Relaxed structures: Fm-3m Mg2Sn(110) on I-42d CuInS2(110)

4 cells of Mg2Sn(110) on 3 of CuInS2(110), with [001] along [1-11]; the film is strained by +0.9% and −0.1% in the plane and −0.1% along its normal. The learned potential PET-MAD placed the film on the substrate, for up to three pairs of terminations. DFT then relaxed up to 6 Å on each side of the interface, with the rest of the substrate held and the rest of the film rigid, and the same atoms of each slab alone.

The interface (36 Cu, 36 In, 80 Mg, 72 S and 40 Sn atoms), relaxed in r2SCAN+rVV10:
264
Lattice="6.7768 0 0 -0.1764 19.1043 0 0 0 60.48" pbc="T T F"
S 1.046 3.769 7.619
S 5.505 10.137 7.619
S 3.187 16.505 7.619
S 5.702 0.843 7.743
S 3.384 7.211 7.743
S 1.066 13.579 7.743
Cu 5.923 2.984 8.419
In 1.35 5.997 8.351
Cu 3.605 9.352 8.419
In 5.809 12.365 8.351
Cu 1.288 15.72 8.419
In 3.491 18.733 8.351
Cu 2.058 3.312 9.601
Cu 6.517 9.68 9.601
Cu 4.199 16.048 9.601
S 4.342 3.916 9.688
S 2.024 10.284 9.688
S 6.483 16.652 9.688
In 0.067 0.03 9.768
In 4.526 6.399 9.768
In 2.209 12.767 9.768
S 2.329 0.976 9.908
S 0.012 7.344 9.908
S 4.471 13.712 9.908
S 1.138 4.064 11.594
S 5.597 10.432 11.594
S 3.279 16.8 11.594
Cu 3.407 -0.001 11.703
In 5.593 3.179 11.703
Cu 1.089 6.367 11.703
In 3.276 9.547 11.703
Cu 5.548 12.735 11.703
In 0.958 15.915 11.703
S 5.591 0.704 11.828
S 3.273 7.072 11.828
S 0.955 13.44 11.828
S 2.187 0.704 13.54
S 6.646 7.072 13.54
S 4.328 13.44 13.54
Cu 0 0 13.652
In 2.229 3.184 13.652
Cu 4.459 6.368 13.652
In -0.088 9.552 13.652
Cu 2.141 12.736 13.652
In 4.371 15.92 13.652
S 4.546 4.072 13.765
S 2.228 10.441 13.765
S -0.09 16.809 13.765
S 5.705 0.888 15.483
S 3.387 7.256 15.483
S 1.069 13.625 15.483
In 3.388 0 15.596
Cu 5.618 3.184 15.596
In 1.071 6.368 15.596
Cu 3.3 9.552 15.596
In 5.53 12.736 15.596
Cu 0.983 15.92 15.596
S 1.028 3.888 15.709
S 5.487 10.256 15.709
S 3.169 16.624 15.709
S 4.416 3.888 17.427
S 2.099 10.256 17.427
S 6.558 16.624 17.427
In 0 0 17.539
Cu 2.229 3.184 17.539
In 4.459 6.368 17.539
Cu -0.088 9.552 17.539
In 2.141 12.736 17.539
Cu 4.371 15.92 17.539
S 2.316 0.888 17.652
S -0.001 7.256 17.652
S 4.458 13.625 17.652
S 1.157 4.072 19.37
S 5.617 10.441 19.37
S 3.299 16.809 19.37
Cu 3.388 0 19.483
In 5.618 3.184 19.483
Cu 1.071 6.368 19.483
In 3.3 9.552 19.483
Cu 5.53 12.736 19.483
In 0.983 15.92 19.483
S 5.575 0.704 19.596
S 3.257 7.072 19.596
S 0.94 13.44 19.596
S 2.187 0.704 21.314
S 6.646 7.072 21.314
S 4.328 13.44 21.314
Cu 0 0 21.426
In 2.229 3.184 21.426
Cu 4.459 6.368 21.426
In -0.088 9.552 21.426
Cu 2.141 12.736 21.426
In 4.371 15.92 21.426
S 4.546 4.072 21.539
S 2.228 10.441 21.539
S -0.09 16.809 21.539
S 5.705 0.888 23.257
S 3.387 7.256 23.257
S 1.069 13.625 23.257
In 3.388 0 23.37
Cu 5.618 3.184 23.37
In 1.071 6.368 23.37
Cu 3.3 9.552 23.37
In 5.53 12.736 23.37
Cu 0.983 15.92 23.37
S 1.028 3.888 23.483
S 5.487 10.256 23.483
S 3.169 16.624 23.483
S 4.381 3.942 25.169
S 2.067 10.231 25.213
In 2.191 12.718 25.239
S 6.58 16.642 25.156
Cu 2.215 3.147 25.31
In 4.505 6.423 25.299
Cu 4.422 15.912 25.279
S 2.273 0.869 25.442
Cu 6.622 9.567 25.382
S 4.493 13.605 25.433
In 6.545 19.093 25.364
S 0.084 7.219 25.528
S 3.278 16.725 27.054
In 5.636 3.316 27.2
S 1.212 3.982 27.159
Cu 5.575 12.706 27.245
S 0.953 13.425 27.194
In 3.277 9.738 27.319
S 5.622 10.43 27.266
Cu 3.027 18.989 27.317
S 5.347 0.826 27.37
S 3.361 7.225 27.363
In 0.881 15.956 27.4
Cu 1.135 6.317 27.503
In -0.077 8.446 28.654
In 5.008 16.113 28.748
Cu 2.325 12.972 28.939
Cu 4.702 6.705 29.109
S 4.526 13.529 29.098
S 1.711 18.993 29.234
S 4.652 4.431 29.264
S 1.981 10.637 29.368
Mg 6.386 0.536 29.618
In 1.864 3.262 29.677
Cu 0.521 17.083 29.747
S 1.421 5.971 29.827
S 1.557 14.988 30.073
Mg 3.18 0.672 31.134
Sn 5.401 2.816 31.194
Mg 0.205 10.499 31.212
Mg 3.331 5.835 31.259
Sn 5.191 8.083 31.329
Mg 3.491 10.381 31.307
Sn 5.079 17.56 31.344
Sn 5.178 12.706 31.433
Mg 6.625 5.566 31.55
Mg 3.425 15.183 31.491
Mg -0.089 15.158 31.752
Mg 3.592 3.208 33.594
Sn 1.893 0.888 33.74
Mg 0.249 3.216 33.726
Mg 0.14 8.021 33.675
Mg 3.495 8.065 33.742
Sn 1.778 10.41 33.718
Mg 3.406 12.832 33.729
Mg 3.424 17.645 33.736
Mg 0.057 17.678 33.665
Sn 1.883 5.631 33.752
Mg 0.202 12.82 33.807
Sn 1.782 15.246 33.894
Mg 0.209 0.869 36.111
Mg 3.598 0.869 36.111
Sn 5.27 3.257 36.111
Mg 0.165 5.645 36.111
Mg 3.554 5.645 36.111
Sn 5.226 8.033 36.111
Mg 0.121 10.421 36.111
Mg 3.509 10.421 36.111
Sn 5.182 12.809 36.111
Mg 0.077 15.197 36.111
Mg 3.465 15.197 36.111
Sn 5.138 17.586 36.111
Sn 1.903 0.869 38.49
Mg 0.187 3.257 38.49
Mg 3.576 3.257 38.49
Sn 1.859 5.645 38.49
Mg 0.143 8.033 38.49
Mg 3.531 8.033 38.49
Sn 1.815 10.421 38.49
Mg 0.099 12.809 38.49
Mg 3.487 12.809 38.49
Sn 1.771 15.197 38.49
Mg 0.055 17.586 38.49
Mg 3.443 17.586 38.49
Mg 0.209 0.869 40.869
Mg 3.598 0.869 40.869
Sn 5.27 3.257 40.869
Mg 0.165 5.645 40.869
Mg 3.554 5.645 40.869
Sn 5.226 8.033 40.869
Mg 0.121 10.421 40.869
Mg 3.509 10.421 40.869
Sn 5.182 12.809 40.869
Mg 0.077 15.197 40.869
Mg 3.465 15.197 40.869
Sn 5.138 17.586 40.869
Sn 1.903 0.869 43.249
Mg 0.187 3.257 43.249
Mg 3.576 3.257 43.249
Sn 1.859 5.645 43.249
Mg 0.143 8.033 43.249
Mg 3.531 8.033 43.249
Sn 1.815 10.421 43.249
Mg 0.099 12.809 43.249
Mg 3.487 12.809 43.249
Sn 1.771 15.197 43.249
Mg 0.055 17.586 43.249
Mg 3.443 17.586 43.249
Mg 0.209 0.869 45.628
Mg 3.598 0.869 45.628
Sn 5.27 3.257 45.628
Mg 0.165 5.645 45.628
Mg 3.554 5.645 45.628
Sn 5.226 8.033 45.628
Mg 0.121 10.421 45.628
Mg 3.509 10.421 45.628
Sn 5.182 12.809 45.628
Mg 0.077 15.197 45.628
Mg 3.465 15.197 45.628
Sn 5.138 17.586 45.628
Sn 1.903 0.869 48.008
Mg 0.187 3.257 48.008
Mg 3.576 3.257 48.008
Sn 1.859 5.645 48.008
Mg 0.143 8.033 48.008
Mg 3.531 8.033 48.008
Sn 1.815 10.421 48.008
Mg 0.099 12.809 48.008
Mg 3.487 12.809 48.008
Sn 1.771 15.197 48.008
Mg 0.055 17.586 48.008
Mg 3.443 17.586 48.008
Mg 0.254 0.872 50.424
Mg 3.55 0.866 50.426
Sn 5.268 3.256 50.401
Mg 0.209 5.648 50.424
Mg 3.506 5.642 50.426
Sn 5.223 8.032 50.401
Mg 0.165 10.424 50.424
Mg 3.462 10.418 50.426
Sn 5.179 12.809 50.401
Mg 0.121 15.2 50.424
Mg 3.418 15.194 50.426
Sn 5.135 17.585 50.401
Mg 0.334 3.248 52.599
Mg 3.42 3.264 52.594
Mg 0.289 8.024 52.599
Mg 3.376 8.04 52.594
Mg 0.245 12.8 52.599
Mg 3.332 12.816 52.594
Mg 0.201 17.576 52.599
Mg 3.288 17.592 52.594
Sn 1.899 0.866 52.883
Sn 1.855 5.643 52.883
Sn 1.811 10.418 52.883
Sn 1.767 15.195 52.883

The strained slab of Fm-3m Mg2Sn(110) alone (80 Mg and 40 Sn atoms), relaxed in r2SCAN+rVV10:
120
Lattice="6.7768 0 0 -0.1764 19.1043 0 0 0 35.84" pbc="T T F"
Sn 5.264 3.275 7.085
Sn 5.22 8.051 7.085
Sn 5.176 12.827 7.085
Sn 5.132 17.603 7.085
Mg 0.04 0.895 7.364
Mg 3.754 0.879 7.363
Mg -0.004 5.671 7.364
Mg 3.71 5.655 7.363
Mg -0.048 10.447 7.364
Mg 3.666 10.431 7.363
Mg -0.092 15.223 7.365
Mg 3.622 15.207 7.363
Sn 1.899 0.888 9.551
Mg 0.137 3.272 9.554
Mg 3.617 3.279 9.555
Sn 1.855 5.664 9.551
Mg 0.093 8.048 9.554
Mg 3.573 8.055 9.555
Sn 1.811 10.44 9.551
Mg 0.048 12.824 9.554
Mg 3.528 12.831 9.555
Sn 1.766 15.216 9.551
Mg 0.005 17.6 9.554
Mg 3.485 17.607 9.555
Mg 0.205 0.889 11.971
Mg 3.594 0.889 11.971
Sn 5.266 3.277 11.971
Mg 0.161 5.665 11.971
Mg 3.55 5.665 11.971
Sn 5.222 8.053 11.971
Mg 0.117 10.441 11.971
Mg 3.506 10.441 11.971
Sn 5.178 12.829 11.971
Mg 0.073 15.217 11.971
Mg 3.462 15.217 11.971
Sn 5.134 17.605 11.971
Sn 1.9 0.889 14.35
Mg 0.183 3.277 14.35
Mg 3.572 3.277 14.35
Sn 1.856 5.665 14.35
Mg 0.139 8.053 14.35
Mg 3.528 8.053 14.35
Sn 1.812 10.441 14.35
Mg 0.095 12.829 14.35
Mg 3.484 12.829 14.35
Sn 1.767 15.217 14.35
Mg 0.051 17.605 14.35
Mg 3.44 17.605 14.35
Mg 0.205 0.889 16.73
Mg 3.594 0.889 16.73
Sn 5.266 3.277 16.73
Mg 0.161 5.665 16.73
Mg 3.55 5.665 16.73
Sn 5.222 8.053 16.73
Mg 0.117 10.441 16.73
Mg 3.506 10.441 16.73
Sn 5.178 12.829 16.73
Mg 0.073 15.217 16.73
Mg 3.462 15.217 16.73
Sn 5.134 17.605 16.73
Sn 1.9 0.889 19.109
Mg 0.183 3.277 19.109
Mg 3.572 3.277 19.109
Sn 1.856 5.665 19.109
Mg 0.139 8.053 19.109
Mg 3.528 8.053 19.109
Sn 1.812 10.441 19.109
Mg 0.095 12.829 19.109
Mg 3.484 12.829 19.109
Sn 1.767 15.217 19.109
Mg 0.051 17.605 19.109
Mg 3.44 17.605 19.109
Mg 0.205 0.889 21.488
Mg 3.594 0.889 21.488
Sn 5.266 3.277 21.488
Mg 0.161 5.665 21.488
Mg 3.55 5.665 21.488
Sn 5.222 8.053 21.488
Mg 0.117 10.441 21.488
Mg 3.506 10.441 21.488
Sn 5.178 12.829 21.488
Mg 0.073 15.217 21.488
Mg 3.462 15.217 21.488
Sn 5.134 17.605 21.488
Sn 1.9 0.889 23.868
Mg 0.183 3.277 23.868
Mg 3.572 3.277 23.868
Sn 1.856 5.665 23.868
Mg 0.139 8.053 23.868
Mg 3.528 8.053 23.868
Sn 1.812 10.441 23.868
Mg 0.095 12.829 23.868
Mg 3.484 12.829 23.868
Sn 1.767 15.217 23.868
Mg 0.051 17.605 23.868
Mg 3.44 17.605 23.868
Mg 0.25 0.891 26.284
Mg 3.546 0.885 26.286
Sn 5.264 3.276 26.261
Mg 0.206 5.667 26.284
Mg 3.502 5.661 26.286
Sn 5.22 8.052 26.261
Mg 0.162 10.443 26.284
Mg 3.458 10.437 26.286
Sn 5.176 12.828 26.261
Mg 0.118 15.219 26.284
Mg 3.414 15.213 26.286
Sn 5.132 17.604 26.261
Mg 0.33 3.267 28.459
Mg 3.416 3.283 28.455
Mg 0.286 8.043 28.459
Mg 3.372 8.059 28.455
Mg 0.241 12.819 28.459
Mg 3.328 12.835 28.455
Mg 0.197 17.595 28.459
Mg 3.284 17.611 28.455
Sn 1.896 0.886 28.743
Sn 1.852 5.662 28.743
Sn 1.808 10.438 28.743
Sn 1.763 15.214 28.743
